Relaxed structures: Ta3ReS6Se2

Biaxial strain was applied to Ta3ReS6Se2 in the (010) plane. Positive strain is tensile. Indices refer to the conventional cell of the ordered crystal (Imm2). The atoms and the rest of the lattice relaxed, so that the only stress is the imposed one.

Ta3ReS6Se2 (Imm2), -3% biaxial strain in the (010) plane, relaxed in r2SCAN+D3(BJ):
{"group": "Imm2", "cell": {"a": 3.194, "b": 25.392, "c": 5.529}, "sites": [["Re", "2b", 0, 0.5, 0.0108], ["S", "4d", 0, 0.0608, 0.6734], ["S", "4d", 0, 0.3119, 0.3424], ["S", "4d", 0, 0.4379, 0.6859], ["Se", "4d", 0, 0.1805, 0.3431], ["Ta", "2a", 0, 0, 0.0115], ["Ta", "4d", 0, 0.2496, 0.0092]]}

Ta3ReS6Se2 (Imm2), -3% biaxial strain in the (010) plane, relaxed in rVV10:
{"group": "Imm2", "cell": {"a": 3.241, "b": 25.575, "c": 5.606}, "sites": [["Re", "2b", 0, 0.5, 0.9894], ["S", "4d", 0, 0.0613, 0.3263], ["S", "4d", 0, 0.3125, 0.6576], ["S", "4d", 0, 0.4374, 0.3148], ["Se", "4d", 0, 0.1794, 0.6568], ["Ta", "2a", 0, 0, 0.9885], ["Ta", "4d", 0, 0.2495, 0.9905]]}

Ta3ReS6Se2 (Imm2), -1.5% biaxial strain in the (010) plane, relaxed in r2SCAN+D3(BJ):
{"group": "Imm2", "cell": {"a": 3.244, "b": 25.191, "c": 5.615}, "sites": [["Re", "2b", 0, 0.5, 0.0106], ["S", "4d", 0, 0.0606, 0.6731], ["S", "4d", 0, 0.3117, 0.3426], ["S", "4d", 0, 0.4381, 0.6859], ["Se", "4d", 0, 0.1807, 0.3434], ["Ta", "2a", 0, 0, 0.0111], ["Ta", "4d", 0, 0.2497, 0.0093]]}

Ta3ReS6Se2 (Imm2), -1.5% biaxial strain in the (010) plane, relaxed in rVV10:
{"group": "Imm2", "cell": {"a": 3.291, "b": 25.314, "c": 5.693}, "sites": [["Re", "2b", 0, 0.5, 0.0104], ["S", "4d", 0, 0.0613, 0.6734], ["S", "4d", 0, 0.3124, 0.3426], ["S", "4d", 0, 0.4375, 0.6851], ["Se", "4d", 0, 0.1796, 0.3438], ["Ta", "2a", 0, 0, 0.0112], ["Ta", "4d", 0, 0.2496, 0.0095]]}

Ta3ReS6Se2 (Imm2), +1.5% biaxial strain in the (010) plane, relaxed in r2SCAN+D3(BJ):
{"group": "Imm2", "cell": {"a": 3.343, "b": 24.797, "c": 5.786}, "sites": [["Re", "2b", 0, 0.5, 0.0099], ["S", "4d", 0, 0.0603, 0.6724], ["S", "4d", 0, 0.3113, 0.3429], ["S", "4d", 0, 0.4384, 0.6855], ["Se", "4d", 0, 0.1809, 0.3443], ["Ta", "2a", 0, 0, 0.0105], ["Ta", "4d", 0, 0.2498, 0.0097]]}

Ta3ReS6Se2 (Imm2), +1.5% biaxial strain in the (010) plane, relaxed in rVV10:
{"group": "Imm2", "cell": {"a": 3.391, "b": 24.835, "c": 5.866}, "sites": [["Re", "2b", 0, 0.5, 0.01], ["S", "4d", 0, 0.0611, 0.673], ["S", "4d", 0, 0.3121, 0.3426], ["S", "4d", 0, 0.4376, 0.6849], ["Se", "4d", 0, 0.1797, 0.3445], ["Ta", "2a", 0, 0, 0.0108], ["Ta", "4d", 0, 0.2497, 0.0096]]}

Ta3ReS6Se2 (Imm2), +3% biaxial strain in the (010) plane, relaxed in r2SCAN+D3(BJ):
{"group": "Imm2", "cell": {"a": 3.392, "b": 24.597, "c": 5.871}, "sites": [["Re", "2b", 0, 0.5, 0.0097], ["S", "4d", 0, 0.0601, 0.6721], ["S", "4d", 0, 0.3112, 0.343], ["S", "4d", 0, 0.4385, 0.6854], ["Se", "4d", 0, 0.181, 0.3447], ["Ta", "2a", 0, 0, 0.0103], ["Ta", "4d", 0, 0.2498, 0.0099]]}

Ta3ReS6Se2 (Imm2), +3% biaxial strain in the (010) plane, relaxed in rVV10:
{"group": "Imm2", "cell": {"a": 3.441, "b": 24.598, "c": 5.953}, "sites": [["Re", "2b", 0, 0.5, 0.9903], ["S", "4d", 0, 0.0611, 0.3273], ["S", "4d", 0, 0.3121, 0.6573], ["S", "4d", 0, 0.4377, 0.3152], ["Se", "4d", 0, 0.1797, 0.655], ["Ta", "2a", 0, 0, 0.9894], ["Ta", "4d", 0, 0.2497, 0.9902]]}

Ta3ReS6Se2 (Imm2), +3% biaxial strain in the (010) plane, other dimensions held, relaxed in r2SCAN+D3(BJ):
{"group": "Imm2", "cell": {"a": 3.392, "b": 24.988, "c": 5.871}, "sites": [["Re", "2b", 0, 0.5, 0.0097], ["S", "4d", 0, 0.0593, 0.6721], ["S", "4d", 0, 0.3102, 0.3431], ["S", "4d", 0, 0.4394, 0.6856], ["Se", "4d", 0, 0.1819, 0.3445], ["Ta", "2a", 0, 0, 0.0103], ["Ta", "4d", 0, 0.2499, 0.0099]]}

Ta3ReS6Se2 (Imm2), +3% biaxial strain in the (010) plane, other dimensions held, relaxed in rVV10:
{"group": "Imm2", "cell": {"a": 3.441, "b": 25.073, "c": 5.953}, "sites": [["Re", "2b", 0, 0.5, 0.9904], ["S", "4d", 0, 0.06, 0.3275], ["S", "4d", 0, 0.3108, 0.657], ["S", "4d", 0, 0.4387, 0.3151], ["Se", "4d", 0, 0.1807, 0.6552], ["Ta", "2a", 0, 0, 0.9895], ["Ta", "4d", 0, 0.2498, 0.9901]]}
